Relaxed point defects in Sr3Ga2O6 (I4/mmm)

Each is one defect in a periodic cell, named by the atoms that it adds and removes. Nearby atoms may have rearranged, and its site needn't be the most stable one. Unless it was free, the lattice is the bulk crystal's, which may come from another functional.

One O vacancy (Ga18O53Sr27, charge +2), relaxed in r2SCAN:
98
Lattice="11.5524 0 0 0 11.5524 0 5.7762 5.7762 10.084" pbc="T T T"
O 1.728 3.66 1.641
O 9.831 3.656 1.642
O 1.725 11.75 1.641
O 9.827 11.745 1.642
O 3.944 1.926 1.696
O 7.613 1.927 1.697
O 5.777 3.89 1.702
O 3.772 5.722 1.706
O 7.783 5.721 1.702
O 11.551 5.749 1.652
O 5.778 7.703 1.693
O 3.77 9.685 1.702
O 7.782 9.684 1.702
O 11.554 9.656 1.65
O 5.778 11.517 1.7
O 1.899 7.701 1.756
O 9.655 7.703 1.756
Ga 2.149 1.928 2.148
Ga 5.778 1.926 2.13
Ga 9.407 1.925 2.15
Ga 1.887 5.776 2.096
Ga 5.778 5.767 2.073
Ga 9.666 5.778 2.095
Ga 1.887 9.627 2.093
Ga 5.778 9.642 2.071
Ga 9.667 9.629 2.092
Sr 3.889 3.903 3.724
Sr 7.666 3.904 3.723
Sr 11.554 3.869 3.74
Sr 3.843 7.704 3.67
Sr 7.715 7.704 3.67
Sr 11.555 7.703 3.694
Sr 3.888 11.502 3.723
Sr 7.668 11.502 3.722
Sr 11.554 11.536 3.737
O 5.779 5.796 3.94
O 5.778 9.614 3.938
O 13.446 9.697 3.95
O 9.66 5.709 3.952
O 13.446 5.709 3.952
O 9.661 9.696 3.95
O 5.777 13.479 3.988
O 9.684 13.478 3.971
O 13.423 13.48 3.97
O 3.847 3.85 6.12
O 7.707 3.85 6.119
O 3.862 7.703 6.105
O 7.693 7.703 6.104
O 11.552 7.703 6.126
O 3.845 11.554 6.119
O 7.708 11.554 6.119
O 11.55 3.846 6.154
O 11.55 11.553 6.153
Sr 5.777 5.787 6.412
Sr 9.635 5.771 6.429
Sr 13.469 5.769 6.43
Sr 5.776 9.62 6.41
Sr 9.633 9.633 6.427
Sr 13.471 9.634 6.428
Sr 5.775 13.479 6.428
Sr 9.636 13.478 6.441
Sr 13.466 13.479 6.442
Ga 7.711 7.703 7.974
Ga 11.552 7.704 7.997
Ga 15.395 7.703 7.974
Ga 7.71 11.56 7.983
Ga 11.549 11.558 8.022
Ga 15.394 11.56 7.983
Ga 7.71 15.396 7.983
Ga 11.55 15.394 8.023
Ga 15.396 15.398 7.983
O 7.708 5.774 8.346
O 15.397 5.774 8.347
O 7.707 9.63 8.346
O 15.397 9.631 8.348
O 11.551 5.78 8.4
O 5.776 7.703 8.411
O 9.623 7.703 8.378
O 13.481 7.703 8.377
O 11.551 9.625 8.402
O 5.776 11.563 8.363
O 9.624 11.553 8.399
O 13.478 11.553 8.397
O 7.7 13.478 8.385
O 11.551 13.477 8.424
O 15.404 13.478 8.386
O 5.777 15.394 8.364
O 9.625 15.403 8.399
O 13.479 15.404 8.398
Sr 5.777 5.719 9.949
Sr 5.779 9.686 9.95
Sr 9.618 5.78 10.055
Sr 13.487 5.779 10.055
Sr 9.618 9.626 10.057
Sr 13.487 9.626 10.056
Sr 5.777 13.478 10.065
Sr 9.602 13.478 10.082
Sr 13.503 13.479 10.08

One O vacancy (Ga18O53Sr27), loosely relaxed in r2SCAN:
98
Lattice="11.5524 0 0 0 11.5524 0 5.7762 5.7762 10.084" pbc="T T T"
Sr 3.838 0.01 0.002
Sr 3.837 3.841 0.002
Sr 3.852 7.701 0.006
Sr 7.701 7.702 0.004
O 3.852 1.926 1.732
O 7.696 1.926 1.736
O 1.827 3.846 1.688
O 5.777 3.834 1.692
O 9.73 3.84 1.687
O 3.846 5.739 1.711
O 7.709 5.734 1.712
O 11.551 5.817 1.693
O 1.957 7.703 1.714
O 5.78 7.702 1.718
O 9.594 7.702 1.716
O 11.553 9.587 1.692
O 3.845 9.664 1.711
O 7.709 9.669 1.709
O 1.825 11.559 1.692
O 5.777 11.569 1.69
O 9.729 11.568 1.684
Ga 1.948 1.927 2.042
Ga 9.597 1.928 2.044
Ga 5.772 1.925 2.109
Ga 1.916 5.791 2.089
Ga 5.777 5.758 2.091
Ga 9.636 5.788 2.088
Ga 1.916 9.614 2.093
Ga 5.776 9.645 2.087
Ga 9.637 9.616 2.086
Sr 3.851 3.852 3.666
Sr 7.699 3.857 3.673
Sr 11.551 3.88 3.691
Sr 3.852 7.703 3.667
Sr 7.701 7.702 3.668
Sr 11.552 7.703 3.669
Sr 7.701 11.548 3.671
Sr 11.551 11.528 3.693
Sr 3.848 11.552 3.665
O 9.68 13.476 3.928
O 13.421 13.479 3.929
O 5.776 5.76 3.966
O 9.633 5.766 3.967
O 13.47 5.769 3.969
O 5.776 9.646 3.962
O 9.634 9.64 3.965
O 13.471 9.637 3.971
O 5.776 13.478 3.983
O 3.826 3.828 6.113
O 7.728 3.829 6.113
O 11.554 3.861 6.137
O 3.858 7.701 6.121
O 7.696 7.701 6.123
O 11.552 7.701 6.133
O 11.555 11.536 6.139
O 3.826 11.574 6.112
O 7.726 11.573 6.112
Sr 5.778 5.775 6.421
Sr 9.621 5.78 6.432
Sr 13.482 5.781 6.434
Sr 5.777 9.626 6.419
Sr 9.623 9.621 6.432
Sr 13.48 9.621 6.433
Sr 5.777 13.477 6.427
Sr 9.645 13.476 6.415
Sr 13.459 13.476 6.417
Ga 7.696 7.701 8.002
Ga 11.551 7.7 8.008
Ga 15.408 7.702 8
Ga 11.551 11.544 8.014
Ga 7.713 11.564 7.985
Ga 15.391 11.563 7.985
Ga 7.713 15.393 7.985
Ga 11.551 15.405 8.011
Ga 15.392 15.394 7.987
O 5.776 11.556 8.35
O 7.702 5.764 8.357
O 11.551 5.781 8.401
O 15.403 5.766 8.356
O 5.776 7.703 8.388
O 9.62 7.701 8.383
O 13.483 7.7 8.383
O 7.703 9.639 8.355
O 11.551 9.617 8.405
O 15.401 9.638 8.357
O 9.631 11.55 8.398
O 13.472 11.55 8.399
O 7.707 13.479 8.394
O 11.551 13.475 8.382
O 15.398 13.478 8.393
O 5.776 15.4 8.35
O 9.632 15.405 8.398
O 13.472 15.405 8.399
Sr 5.778 9.656 10.043
Sr 5.778 17.302 10.044
Sr 13.491 5.784 10.081
Sr 13.49 9.619 10.082
Sr 5.776 13.477 10.082

One O vacancy (Ga18O53Sr27, charge +1, atomic moments summing to 0.6 μB), loosely relaxed in r2SCAN:
98
Lattice="11.5524 0 0 0 11.5524 0 5.7762 5.7762 10.084" pbc="T T T"
Sr 3.83 7.701 0.008
Sr 7.714 7.702 0.005
O 3.908 1.926 1.712
O 7.649 1.926 1.723
O 1.765 3.724 1.67
O 9.781 3.732 1.668
O 5.777 3.853 1.696
O 3.806 5.717 1.706
O 7.742 5.722 1.708
O 11.552 5.782 1.664
O 5.772 7.702 1.711
O 9.621 7.702 1.748
O 11.554 9.622 1.662
O 3.805 9.687 1.704
O 7.741 9.682 1.706
O 5.777 11.551 1.696
O 1.765 11.679 1.671
O 9.781 11.674 1.666
O 1.93 7.702 1.756
Ga 2.091 1.925 2.122
Ga 5.776 1.925 2.122
Ga 9.469 1.926 2.117
Ga 1.898 5.766 2.085
Ga 5.774 5.757 2.071
Ga 9.652 5.767 2.083
Ga 1.899 9.638 2.085
Ga 5.774 9.647 2.067
Ga 9.652 9.637 2.078
Sr 3.882 3.887 3.705
Sr 7.664 3.891 3.702
Sr 11.55 3.868 3.72
Sr 3.838 7.704 3.658
Sr 7.71 7.702 3.656
Sr 11.549 7.702 3.665
Sr 3.88 11.516 3.705
Sr 7.668 11.516 3.7
Sr 11.548 11.539 3.72
O 5.77 5.766 3.947
O 5.772 9.642 3.944
O 9.644 5.721 3.955
O 13.459 5.718 3.957
O 9.645 9.684 3.951
O 13.457 9.688 3.956
O 5.771 13.478 3.989
O 9.694 13.478 3.955
O 13.421 13.479 3.96
O 3.835 3.84 6.118
O 7.716 3.838 6.113
O 11.549 3.852 6.148
O 3.859 7.701 6.107
O 7.69 7.704 6.102
O 11.556 7.702 6.121
O 11.551 11.547 6.147
O 3.836 11.566 6.116
O 7.714 11.564 6.113
Sr 5.778 5.785 6.414
Sr 9.626 5.775 6.431
Sr 13.472 5.771 6.431
Sr 5.773 9.618 6.414
Sr 9.629 9.63 6.429
Sr 13.474 9.632 6.43
Sr 5.771 13.479 6.438
Sr 9.642 13.476 6.432
Sr 13.461 13.477 6.439
Ga 7.702 7.704 7.977
Ga 11.552 7.702 7.996
Ga 15.403 7.705 7.983
Ga 7.711 11.564 7.984
Ga 11.548 11.55 8.019
Ga 15.389 11.564 7.986
Ga 7.71 15.397 7.983
Ga 11.548 15.4 8.021
Ga 15.389 15.396 7.988
O 7.703 5.773 8.347
O 15.398 5.773 8.345
O 7.704 9.634 8.345
O 15.397 9.635 8.347
O 11.55 5.781 8.399
O 5.777 7.704 8.407
O 9.621 7.703 8.37
O 13.482 7.702 8.374
O 11.551 9.62 8.401
O 5.774 11.558 8.353
O 9.625 11.553 8.399
O 13.472 11.553 8.401
O 7.702 13.48 8.388
O 11.547 13.476 8.406
O 15.398 13.48 8.394
O 5.775 15.401 8.354
O 9.625 15.403 8.4
O 13.472 15.404 8.4
Sr 5.774 5.738 9.992
Sr 5.773 9.67 9.993
Sr 9.619 5.787 10.062
Sr 13.483 5.785 10.064
Sr 9.619 9.618 10.063
Sr 13.484 9.619 10.065
Sr 5.776 13.477 10.077

Na in place of one Sr atom (Ga18NaO54Sr26, charge +1), loosely relaxed in r2SCAN:
99
Lattice="11.5524 0 0 0 11.5524 0 5.7762 5.7762 10.084" pbc="T T T"
Sr 7.721 7.715 0.001
O 0.974 0.975 1.403
O 1.966 3.894 1.624
O 11.676 9.71 1.647
O 3.887 1.787 1.661
O 7.665 1.888 1.674
O 11.472 2.03 1.71
O 5.771 3.815 1.738
O 9.645 3.782 1.726
O 11.555 5.73 1.718
O 3.893 5.768 1.71
O 7.706 5.793 1.699
O 1.944 7.596 1.736
O 9.694 7.719 1.708
O 5.711 7.778 1.695
O 3.615 9.825 1.659
O 5.783 11.495 1.664
O 9.658 11.538 1.709
O 7.745 9.605 1.755
Ga 5.796 1.883 2.105
Ga 9.517 1.854 2.098
Ga 1.945 5.741 2.124
Ga 5.786 5.776 2.085
Ga 9.65 5.758 2.078
Ga 1.875 9.405 2.137
Ga 5.811 9.646 2.089
Ga 9.69 9.647 2.078
Ga 2.177 2.173 2.171
Sr 7.711 3.842 3.684
Sr 11.526 3.86 3.71
Sr 11.511 7.645 3.711
Sr 3.898 7.676 3.707
Sr 7.732 7.702 3.668
Sr 3.907 11.51 3.743
Sr 7.719 11.514 3.697
Sr 11.533 11.558 3.667
Sr 3.967 3.927 3.765
O 13.509 5.71 3.987
O 5.792 5.804 3.962
O 9.631 5.766 3.953
O 5.719 9.635 3.955
O 9.71 9.615 3.956
O 13.455 9.716 3.959
O 5.771 13.43 3.969
O 9.596 13.453 3.964
O 13.54 13.495 3.966
O 3.872 3.816 6.131
O 7.719 3.829 6.115
O 11.554 3.828 6.124
O 3.827 7.717 6.117
O 7.736 7.717 6.118
O 11.574 7.675 6.125
O 3.856 11.544 6.144
O 7.718 11.521 6.13
O 11.573 11.574 6.122
Sr 9.619 5.761 6.432
Sr 13.494 5.76 6.448
Sr 5.784 9.608 6.443
Sr 9.644 9.615 6.432
Sr 13.487 9.616 6.442
Sr 5.794 13.461 6.447
Sr 9.623 13.472 6.434
Sr 13.505 13.482 6.447
Sr 5.8 5.781 6.482
Ga 7.692 7.684 8.003
Ga 11.576 7.687 7.995
Ga 15.418 7.677 7.997
Ga 7.715 11.537 8.002
Ga 15.41 11.546 8.016
Ga 11.572 11.557 7.993
Ga 7.693 15.403 7.995
Ga 11.561 15.385 7.995
Ga 15.433 15.4 8.004
O 7.714 5.769 8.347
O 15.401 5.76 8.33
O 5.775 7.705 8.328
O 5.791 15.375 8.34
O 11.557 5.757 8.388
O 9.648 7.706 8.372
O 13.486 7.686 8.408
O 7.724 9.617 8.399
O 11.576 9.623 8.367
O 15.399 9.621 8.395
O 5.788 11.541 8.388
O 9.646 11.548 8.395
O 13.486 11.554 8.4
O 7.715 13.461 8.388
O 11.561 13.472 8.407
O 15.414 13.467 8.41
O 9.632 15.386 8.376
O 13.488 15.385 8.378
Na 5.676 5.672 9.825
Sr 9.624 5.771 9.97
Sr 5.78 9.602 10.025
Sr 9.679 9.636 10.04
Sr 13.484 9.615 10.074
Sr 5.787 13.489 10.064
Sr 9.623 13.483 10.063
Sr 13.529 17.289 10.064

Na in place of one Sr atom (Ga18NaO54Sr26, charge -1), relaxed in r2SCAN:
99
Lattice="11.5524 0 0 0 11.5524 0 5.7762 5.7762 10.084" pbc="T T T"
Sr 3.851 0 0
Sr 3.846 3.844 0.005
Sr 7.707 3.845 0.002
Sr 3.846 7.707 0.004
Sr 7.708 7.707 0.002
Sr 11.553 11.55 0.04
O 3.852 1.926 1.696
O 7.703 1.926 1.693
O 11.553 1.95 1.679
O 1.926 3.852 1.692
O 5.779 3.852 1.697
O 9.629 3.852 1.694
O 3.854 5.777 1.699
O 7.703 5.776 1.698
O 11.554 5.777 1.693
O 1.928 7.701 1.693
O 5.778 7.701 1.699
O 9.628 7.701 1.692
O 3.854 9.628 1.691
O 7.701 9.628 1.692
O 11.555 9.601 1.678
O 1.951 11.553 1.679
O 5.779 11.555 1.694
O 9.604 11.552 1.679
Ga 1.898 1.898 2.11
Ga 5.778 1.924 2.089
Ga 9.656 1.897 2.109
Ga 1.924 5.777 2.089
Ga 5.778 5.777 2.093
Ga 9.632 5.778 2.087
Ga 5.778 9.632 2.088
Ga 1.898 9.657 2.111
Ga 9.658 9.656 2.11
Sr 3.841 3.845 3.656
Sr 7.71 3.841 3.659
Sr 11.558 3.833 3.663
Sr 3.844 7.714 3.656
Sr 7.712 7.711 3.658
Sr 11.553 7.725 3.661
Sr 3.831 11.548 3.659
Sr 7.726 11.555 3.662
Na 11.545 11.572 3.771
O 5.778 5.776 3.961
O 9.632 5.776 3.959
O 13.474 5.78 3.961
O 5.78 9.635 3.96
O 9.559 9.563 3.963
O 13.544 9.561 3.964
O 5.775 13.475 3.96
O 9.569 13.543 3.963
O 13.539 13.54 3.964
O 11.549 3.844 6.122
O 3.86 3.853 6.118
O 7.695 3.858 6.119
O 3.856 7.691 6.119
O 7.694 7.693 6.118
O 11.555 7.703 6.119
O 7.71 11.547 6.122
O 3.845 11.553 6.12
O 11.549 11.553 6.13
Sr 5.776 5.775 6.416
Sr 9.618 5.776 6.408
Sr 13.485 5.77 6.41
Sr 5.774 9.616 6.409
Sr 9.648 9.64 6.384
Sr 13.458 9.645 6.387
Sr 5.781 13.483 6.409
Sr 9.642 13.459 6.387
Sr 13.457 13.46 6.39
Ga 7.7 7.698 7.987
Ga 11.552 7.704 7.99
Ga 15.404 7.698 7.988
Ga 11.552 11.55 7.993
Ga 15.398 11.55 7.99
Ga 7.706 11.55 7.993
Ga 7.7 15.402 7.987
Ga 11.552 15.396 7.993
Ga 15.404 15.402 7.987
O 7.702 5.774 8.384
O 11.552 5.774 8.363
O 15.403 5.774 8.384
O 5.776 7.7 8.384
O 9.626 7.699 8.373
O 13.477 7.699 8.372
O 7.702 9.624 8.371
O 11.551 9.623 8.39
O 15.403 9.625 8.372
O 9.625 11.549 8.392
O 5.776 11.55 8.362
O 13.479 11.551 8.389
O 7.701 13.477 8.373
O 11.55 13.477 8.391
O 15.405 13.476 8.371
O 5.776 15.401 8.382
O 9.626 15.403 8.373
O 13.478 15.402 8.373
Sr 13.479 5.775 10.082
Sr 5.777 9.627 10.082
Sr 5.777 13.477 10.082

V in place of one Ga atom (Ga17O54Sr27V, charge +2), loosely relaxed in r2SCAN:
99
Lattice="11.5524 0 0 0 11.5524 0 5.7762 5.7762 10.084" pbc="T T T"
Sr 3.844 3.843 0.046
Sr 7.709 3.843 0.046
Sr 11.552 3.863 0.014
Sr 3.841 7.71 0.047
Sr 7.711 7.709 0.047
Sr 11.552 7.688 0.015
Sr 3.864 11.552 0.016
Sr 7.69 11.552 0.016
O 3.852 1.927 1.703
O 7.7 1.928 1.703
O 11.553 1.924 1.69
O 1.927 3.85 1.704
O 5.776 3.85 1.696
O 9.624 3.851 1.703
O 3.849 5.776 1.695
O 7.7 5.776 1.696
O 11.551 5.776 1.708
O 1.927 7.7 1.706
O 5.776 7.7 1.695
O 9.625 7.7 1.706
O 3.851 9.625 1.705
O 7.701 9.624 1.705
O 11.552 9.628 1.689
O 1.924 11.552 1.688
O 5.777 11.551 1.709
O 9.628 11.552 1.69
Ga 1.926 1.925 2.083
Ga 5.775 1.92 2.102
Ga 9.626 1.926 2.083
Ga 1.92 5.775 2.102
Ga 5.774 5.775 2.096
Ga 9.629 5.775 2.102
Ga 1.926 9.626 2.084
Ga 5.775 9.628 2.102
Ga 9.627 9.626 2.086
Sr 11.551 11.552 3.569
Sr 11.551 3.844 3.651
Sr 3.855 3.855 3.661
Sr 7.698 3.856 3.663
Sr 3.855 7.698 3.66
Sr 7.697 7.696 3.662
Sr 11.553 7.71 3.653
Sr 3.843 11.553 3.651
Sr 7.711 11.554 3.653
O 5.774 5.777 3.969
O 9.619 5.777 3.971
O 13.484 5.776 3.972
O 5.776 9.62 3.972
O 9.642 9.643 3.959
O 13.461 9.645 3.958
O 5.776 13.486 3.971
O 9.642 13.464 3.956
O 13.461 13.462 3.957
O 3.832 3.83 6.146
O 7.721 3.831 6.146
O 11.554 3.792 6.118
O 3.83 7.721 6.147
O 7.725 7.721 6.145
O 11.554 7.757 6.119
O 3.798 11.551 6.117
O 7.759 11.551 6.117
O 11.551 11.557 6.201
Sr 5.777 5.776 6.426
Sr 9.614 5.774 6.405
Sr 13.491 5.773 6.407
Sr 5.778 9.613 6.407
Sr 9.568 9.564 6.38
Sr 13.539 9.564 6.38
Sr 5.778 13.489 6.406
Sr 9.562 13.542 6.377
Sr 13.544 13.541 6.38
V 11.552 11.553 7.924
Ga 7.708 7.706 8.016
Ga 11.554 7.673 7.973
Ga 15.395 7.706 8.018
Ga 7.675 11.553 7.972
Ga 15.432 11.552 7.971
Ga 7.707 15.395 8.017
Ga 11.553 15.431 7.972
Ga 15.395 15.394 8.018
O 11.553 5.776 8.34
O 11.551 9.748 8.333
O 5.777 11.551 8.34
O 9.741 11.554 8.332
O 13.362 11.555 8.327
O 11.552 13.362 8.334
O 7.727 5.775 8.379
O 15.377 5.775 8.378
O 5.775 7.725 8.377
O 9.665 7.742 8.402
O 13.44 7.744 8.403
O 7.743 9.662 8.4
O 15.361 9.663 8.4
O 7.742 13.441 8.402
O 15.364 13.44 8.402
O 5.775 15.379 8.379
O 9.663 15.361 8.4
O 13.441 15.361 8.402
Sr 5.775 5.776 10.081

V in place of one Ga atom (Ga17O54Sr27V, charge +1, atomic moments summing to 0.9 μB), loosely relaxed in r2SCAN:
99
Lattice="11.5524 0 0 0 11.5524 0 5.7762 5.7762 10.084" pbc="T T T"
Sr 3.845 3.844 0.01
Sr 7.707 3.845 0.011
Sr 11.552 3.852 0.004
Sr 3.843 7.708 0.011
Sr 7.708 7.707 0.01
Sr 11.552 7.699 0.004
Sr 3.855 11.551 0.003
Sr 7.699 11.551 0.004
O 3.852 1.927 1.7
O 7.7 1.928 1.699
O 11.551 1.918 1.697
O 1.927 3.849 1.701
O 5.775 3.851 1.685
O 9.624 3.85 1.701
O 3.848 5.776 1.685
O 7.701 5.776 1.687
O 11.552 5.775 1.699
O 1.926 7.701 1.702
O 5.775 7.7 1.684
O 9.625 7.7 1.701
O 3.85 9.623 1.7
O 7.7 9.623 1.701
O 11.551 9.633 1.697
O 1.92 11.552 1.693
O 5.776 11.551 1.703
O 9.631 11.552 1.698
Ga 1.929 1.928 2.081
Ga 5.775 1.924 2.09
Ga 9.621 1.929 2.083
Ga 1.922 5.775 2.09
Ga 5.774 5.775 2.08
Ga 9.627 5.775 2.091
Ga 1.928 9.624 2.083
Ga 5.775 9.625 2.09
Ga 9.622 9.622 2.085
Sr 11.552 11.554 3.595
Sr 11.554 3.845 3.652
Sr 3.864 3.863 3.652
Sr 7.686 3.862 3.653
Sr 3.859 7.69 3.653
Sr 7.693 7.689 3.654
Sr 11.551 7.704 3.654
Sr 3.847 11.549 3.652
Sr 7.705 11.551 3.653
O 5.773 5.779 3.953
O 9.621 5.773 3.962
O 13.482 5.776 3.961
O 5.775 9.616 3.962
O 9.634 9.636 3.959
O 13.467 9.637 3.958
O 5.775 13.485 3.961
O 9.631 13.472 3.958
O 13.472 13.468 3.956
O 3.837 3.838 6.131
O 7.714 3.842 6.131
O 11.554 3.824 6.115
O 3.838 7.71 6.133
O 7.713 7.711 6.133
O 11.555 7.728 6.117
O 3.833 11.553 6.115
O 7.721 11.551 6.116
O 11.547 11.556 6.172
Sr 5.777 5.772 6.408
Sr 9.617 5.778 6.412
Sr 13.486 5.775 6.411
Sr 5.775 9.62 6.412
Sr 9.571 9.57 6.396
Sr 13.536 9.57 6.396
Sr 5.778 13.487 6.412
Sr 9.572 13.532 6.396
Sr 13.532 13.532 6.395
V 11.553 11.551 7.896
Ga 7.698 7.696 8.008
Ga 11.555 7.692 7.983
Ga 15.406 7.698 8.007
Ga 7.698 11.552 7.982
Ga 15.412 11.552 7.981
Ga 7.698 15.407 8.006
Ga 11.556 15.406 7.981
Ga 15.409 15.407 8.007
O 11.552 9.679 8.341
O 9.671 11.554 8.339
O 13.43 11.553 8.334
O 11.551 13.429 8.344
O 7.71 5.777 8.382
O 11.555 5.772 8.351
O 15.394 5.778 8.379
O 5.775 7.707 8.376
O 9.643 7.717 8.385
O 13.465 7.721 8.387
O 7.719 9.633 8.383
O 15.386 9.639 8.385
O 5.779 11.551 8.356
O 7.717 13.47 8.381
O 15.389 13.466 8.383
O 5.776 15.399 8.38
O 9.639 15.387 8.38
O 13.471 15.383 8.384
Sr 5.775 5.776 10.076

Co in place of one Ga atom (CoGa17O54Sr27, atomic moments summing to 3.8 μB), relaxed in r2SCAN:
99
Lattice="11.5524 0 0 0 11.5524 0 5.7762 5.7762 10.084" pbc="T T T"
Sr 0 3.838 0.001
Sr 3.832 3.863 -0.001
Sr 0 7.714 0.001
Sr 3.86 11.552 0.003
Sr 7.694 11.552 0.002
O 3.851 1.929 1.695
O 7.699 1.93 1.694
O 11.551 1.917 1.71
O 1.92 3.845 1.709
O 9.629 3.846 1.707
O 5.776 3.86 1.675
O 3.84 5.775 1.712
O 7.71 5.776 1.712
O 11.552 5.775 1.691
O 1.921 7.702 1.708
O 5.776 7.692 1.676
O 9.63 7.702 1.708
O 3.852 9.621 1.695
O 7.699 9.621 1.695
O 11.551 9.632 1.709
O 1.931 11.55 1.692
O 5.777 11.552 1.711
O 9.619 11.551 1.692
Ga 1.926 1.919 2.093
Ga 5.775 1.936 2.078
Ga 9.623 1.919 2.093
Ga 1.913 5.774 2.098
Ga 5.775 5.776 2.087
Ga 9.637 5.774 2.096
Ga 1.927 9.629 2.091
Ga 5.775 9.616 2.082
Ga 9.623 9.629 2.092
Sr 11.548 3.841 3.668
Sr 3.849 3.85 3.66
Sr 7.706 3.852 3.662
Sr 3.847 7.701 3.662
Sr 7.704 7.701 3.663
Sr 11.553 7.71 3.669
Sr 3.857 11.553 3.657
Sr 7.695 11.552 3.658
Sr 11.551 11.551 3.655
O 5.776 13.498 3.949
O 5.774 5.777 3.957
O 9.641 5.778 3.966
O 13.461 5.774 3.968
O 5.775 9.607 3.953
O 9.622 9.637 3.964
O 13.481 9.639 3.964
O 9.622 13.466 3.965
O 13.479 13.466 3.966
O 11.554 3.814 6.124
O 3.84 3.869 6.115
O 7.714 3.869 6.115
O 3.841 7.681 6.116
O 7.715 7.683 6.116
O 11.553 7.735 6.122
O 3.899 11.553 6.108
O 7.655 11.551 6.109
O 11.552 11.551 6.125
Sr 5.779 5.777 6.416
Sr 9.631 5.776 6.415
Sr 13.474 5.776 6.418
Sr 5.776 9.613 6.409
Sr 9.634 9.656 6.431
Sr 13.472 9.655 6.433
Sr 9.635 13.447 6.433
Sr 13.471 13.448 6.435
Sr 5.778 13.492 6.407
Ga 7.708 7.699 7.986
Ga 11.554 7.701 7.988
Ga 15.4 7.7 7.986
Ga 7.669 11.555 7.983
Co 11.552 11.552 8.048
Ga 15.435 11.555 7.982
Ga 7.709 15.409 7.985
Ga 11.555 15.403 7.991
Ga 15.401 15.41 7.985
O 7.74 5.777 8.389
O 11.553 5.776 8.362
O 15.368 5.778 8.387
O 5.777 7.67 8.372
O 9.648 7.726 8.391
O 13.458 7.727 8.391
O 7.681 9.609 8.371
O 15.424 9.61 8.371
O 11.55 9.678 8.385
O 5.776 11.553 8.414
O 9.552 11.551 8.36
O 13.551 11.553 8.358
O 11.554 13.426 8.387
O 7.682 13.499 8.371
O 15.425 13.499 8.371
O 5.778 15.436 8.372
O 9.649 15.378 8.391
O 13.46 15.379 8.391
Sr 5.776 5.776 10.082
Sr 13.495 9.639 10.081
Sr 9.608 13.464 10.082
Sr 13.497 13.465 10.082

Co in place of one Ga atom (CoGa17O54Sr27, charge +2, atomic moments summing to 1.9 μB), loosely relaxed in r2SCAN:
99
Lattice="11.5524 0 0 0 11.5524 0 5.7762 5.7762 10.084" pbc="T T T"
O 3.845 1.919 1.699
O 7.695 1.919 1.7
O 11.546 1.916 1.683
O 1.927 3.846 1.69
O 5.771 3.839 1.7
O 9.613 3.845 1.691
O 3.852 5.771 1.679
O 7.689 5.77 1.681
O 11.546 5.769 1.701
O 1.927 7.694 1.691
O 5.772 7.701 1.702
O 9.614 7.694 1.694
O 3.845 9.621 1.703
O 7.696 9.621 1.702
O 11.547 9.624 1.683
O 1.912 11.546 1.69
O 5.77 11.546 1.695
O 9.63 11.546 1.69
Ga 1.917 1.921 2.089
Ga 5.769 1.912 2.102
Ga 9.622 1.92 2.088
Ga 1.926 5.769 2.094
Ga 5.769 5.768 2.102
Ga 9.613 5.769 2.094
Ga 1.917 9.617 2.09
Ga 5.77 9.628 2.103
Ga 9.622 9.618 2.09
Sr 11.546 11.545 3.649
Sr 3.843 3.84 3.686
Sr 7.696 3.839 3.688
Sr 11.548 3.845 3.674
Sr 3.842 7.698 3.688
Sr 7.696 7.7 3.688
Sr 11.548 7.696 3.674
Sr 3.823 11.549 3.679
Sr 7.718 11.547 3.677
O 5.77 5.77 3.968
O 9.599 5.77 3.958
O 13.494 5.77 3.957
O 5.769 9.631 3.966
O 9.644 9.636 3.957
O 13.452 9.635 3.957
O 5.771 13.464 3.966
O 9.642 13.46 3.956
O 13.449 13.459 3.956
O 3.843 3.824 6.136
O 7.7 3.822 6.137
O 11.55 3.862 6.104
O 3.843 7.716 6.136
O 7.703 7.718 6.136
O 11.549 7.676 6.105
O 3.798 11.546 6.116
O 7.749 11.549 6.117
O 11.546 11.543 6.19
Sr 5.771 5.769 6.423
Sr 9.624 5.769 6.406
Sr 13.474 5.771 6.405
Sr 5.772 9.605 6.402
Sr 9.63 9.607 6.424
Sr 13.463 9.609 6.425
Sr 5.769 13.487 6.399
Sr 9.629 13.489 6.417
Sr 13.469 13.487 6.421
Ga 7.707 7.703 7.999
Ga 11.551 7.68 7.966
Ga 15.393 7.704 7.999
Ga 7.668 11.546 7.97
Ga 15.426 11.545 7.968
Co 11.547 11.562 7.991
Ga 7.706 15.389 8
Ga 11.549 15.421 7.964
Ga 15.392 15.389 8
O 11.546 9.673 8.277
O 5.77 11.547 8.341
O 9.752 11.546 8.35
O 13.345 11.55 8.347
O 11.551 13.432 8.288
O 7.694 5.77 8.371
O 11.549 5.773 8.378
O 15.404 5.77 8.373
O 5.774 7.737 8.378
O 9.637 7.712 8.398
O 13.462 7.713 8.401
O 7.739 9.665 8.405
O 15.356 9.664 8.406
O 7.743 13.427 8.405
O 15.354 13.427 8.405
O 5.773 15.354 8.38
O 9.637 15.379 8.399
O 13.461 15.383 8.399
Sr 5.772 5.77 10.051
Sr 9.621 5.771 10.067
Sr 13.474 5.77 10.069
Sr 5.771 9.629 10.074
Sr 9.645 9.623 10.07
Sr 13.452 9.624 10.07
Sr 9.642 13.473 10.076
Sr 13.456 13.473 10.074
Sr 17.321 13.462 10.076
